Relaxed structures: Pd(001) on Ga2O3(010) (β-gallia structure)

The metal film is strained to fit the substrate, and the learned potential PET-MAD placed it. DFT then relaxed the substrate's upper half and the film's two nearest planes, with the rest of the film rigid.

The substrate's slab alone (48 Ga and 72 O atoms), relaxed in r2SCAN+rVV10:
120
Lattice="-2.7359 11.2608 0 -12.2022 0 0 0 0 26.5078" pbc="T T F"
O -3.879 0.575 5.5
O -0.398 1.412 5.524
O -13.172 4.216 5.524
O -9.691 5.052 5.501
O -5.247 6.205 5.5
O -1.765 7.042 5.524
O -14.54 9.847 5.524
O -11.059 10.683 5.501
O -8.747 2.581 5.566
O -4.823 3.044 5.566
O -10.115 8.211 5.566
O -6.191 8.674 5.566
Ga -2.08 0.945 5.849
Ga -7.867 1.117 5.842
Ga -5.7 4.509 5.843
Ga -11.49 4.684 5.85
Ga -3.448 6.575 5.849
Ga -9.235 6.748 5.842
Ga -7.068 10.139 5.843
Ga -12.858 10.314 5.85
Ga -11.604 1.645 7.02
Ga -1.965 3.984 7.02
Ga -12.972 7.275 7.02
Ga -3.333 9.615 7.02
O -6.508 1.296 7.074
Ga -4.653 1.963 7.068
Ga -8.916 3.665 7.067
O -7.061 4.332 7.073
O -7.876 6.926 7.074
Ga -6.021 7.594 7.068
Ga -10.284 9.295 7.067
O -8.429 9.963 7.073
O -10.246 0.399 7.186
O -2.647 2.23 7.177
O -10.922 3.399 7.177
O -3.324 5.229 7.186
O -11.614 6.03 7.186
O -4.015 7.861 7.177
O -12.29 9.029 7.177
O -4.692 10.86 7.186
O -4.141 0.622 8.649
Ga -2.152 0.874 8.649
Ga -7.489 1.15 8.649
O -12.513 1.46 8.649
O -8.727 2.498 8.649
O -4.843 3.133 8.649
O -1.057 4.171 8.649
Ga -6.082 4.481 8.649
Ga -11.418 4.756 8.649
O -9.429 5.008 8.649
O -5.509 6.252 8.649
Ga -3.52 6.505 8.649
Ga -8.857 6.78 8.649
O -13.881 7.09 8.649
O -10.095 8.128 8.649
O -6.211 8.763 8.649
O -2.425 9.801 8.649
Ga -7.45 10.111 8.649
Ga -12.786 10.386 8.649
O -10.797 10.639 8.649
Ga -11.514 1.659 10.142
Ga -4.63 1.939 10.11
Ga -8.941 3.692 10.109
Ga -2.055 3.969 10.142
Ga -12.882 7.289 10.142
Ga -5.998 7.569 10.11
Ga -10.309 9.322 10.109
Ga -3.423 9.6 10.142
O -10.326 0.269 10.191
O -6.466 1.36 10.161
O -2.642 2.198 10.19
O -10.929 3.432 10.19
O -7.104 4.27 10.161
O -3.245 5.36 10.19
O -11.694 5.899 10.191
O -7.834 6.99 10.161
O -4.01 7.828 10.19
O -12.297 9.062 10.19
O -8.472 9.9 10.161
O -4.613 10.991 10.19
O -4.137 0.576 11.61
O -8.741 2.419 11.593
O -4.829 3.21 11.594
O -9.433 5.053 11.609
O -5.505 6.206 11.61
O -10.109 8.049 11.593
O -6.197 8.841 11.594
O -10.801 10.683 11.609
O -12.474 1.526 11.739
O -1.097 4.102 11.741
O -13.842 7.157 11.739
O -2.465 9.733 11.741
Ga -2.127 0.873 11.776
Ga -7.39 1.171 11.786
Ga -6.181 4.458 11.786
Ga -11.444 4.754 11.776
Ga -3.495 6.504 11.776
Ga -8.758 6.801 11.786
Ga -7.549 10.088 11.786
Ga -12.812 10.384 11.776
Ga -4.712 1.861 12.923
Ga -8.859 3.767 12.923
Ga -6.08 7.492 12.923
Ga -10.227 9.397 12.923
Ga -11.106 1.698 12.951
Ga -2.467 3.93 12.951
Ga -12.473 7.329 12.951
Ga -3.835 9.56 12.951
O -10.228 0.24 13.257
O -6.391 1.404 13.276
O -2.911 2.227 13.282
O -10.661 3.402 13.281
O -7.181 4.226 13.276
O -3.342 5.389 13.257
O -11.596 5.87 13.257
O -7.759 7.034 13.276
O -4.279 7.857 13.282
O -12.029 9.032 13.281
O -8.549 9.857 13.276
O -4.71 11.019 13.257

The strained film alone (72 Pd atoms), relaxed in r2SCAN+rVV10:
72
Lattice="-2.7359 11.2608 0 -12.2022 0 0 0 0 26.5078" pbc="T T F"
Pd -11.773 0.337 15.534
Pd -5.672 0.337 15.534
Pd -9.365 1.588 15.534
Pd -3.264 1.588 15.534
Pd -6.958 2.84 15.534
Pd -0.857 2.84 15.534
Pd -10.651 4.091 15.534
Pd -4.55 4.091 15.534
Pd -8.244 5.342 15.534
Pd -2.143 5.342 15.534
Pd -11.937 6.593 15.534
Pd -5.836 6.593 15.534
Pd -9.53 7.844 15.534
Pd -3.428 7.844 15.534
Pd -13.223 9.096 15.534
Pd -7.122 9.096 15.534
Pd -10.815 10.347 15.534
Pd -4.714 10.347 15.534
Pd -7.518 0.962 17.455
Pd -1.417 0.962 17.455
Pd -11.212 2.213 17.455
Pd -5.111 2.213 17.455
Pd -8.804 3.464 17.455
Pd -2.703 3.464 17.455
Pd -12.498 4.716 17.455
Pd -6.397 4.716 17.455
Pd -10.09 5.967 17.455
Pd -3.989 5.967 17.455
Pd -13.784 7.218 17.455
Pd -7.683 7.218 17.455
Pd -11.376 8.469 17.455
Pd -5.275 8.469 17.455
Pd -8.968 9.72 17.455
Pd -2.867 9.72 17.455
Pd -12.662 10.972 17.455
Pd -6.561 10.972 17.455
Pd -11.773 0.336 19.397
Pd -5.672 0.336 19.397
Pd -9.365 1.587 19.397
Pd -3.264 1.587 19.397
Pd -6.958 2.839 19.397
Pd -0.857 2.839 19.397
Pd -10.651 4.09 19.397
Pd -4.55 4.09 19.397
Pd -8.244 5.341 19.397
Pd -2.142 5.341 19.397
Pd -11.937 6.592 19.397
Pd -5.836 6.592 19.397
Pd -9.53 7.843 19.397
Pd -3.428 7.843 19.397
Pd -13.223 9.095 19.397
Pd -7.122 9.095 19.397
Pd -10.815 10.346 19.397
Pd -4.714 10.346 19.397
Pd -7.519 0.962 21.343
Pd -1.417 0.962 21.343
Pd -11.212 2.213 21.343
Pd -5.111 2.213 21.343
Pd -8.805 3.464 21.343
Pd -2.703 3.464 21.343
Pd -12.498 4.715 21.343
Pd -6.397 4.715 21.343
Pd -10.09 5.967 21.343
Pd -3.989 5.967 21.343
Pd -13.784 7.218 21.343
Pd -7.683 7.218 21.343
Pd -11.376 8.469 21.343
Pd -5.275 8.469 21.343
Pd -8.969 9.72 21.343
Pd -2.867 9.72 21.343
Pd -12.662 10.971 21.343
Pd -6.561 10.971 21.343
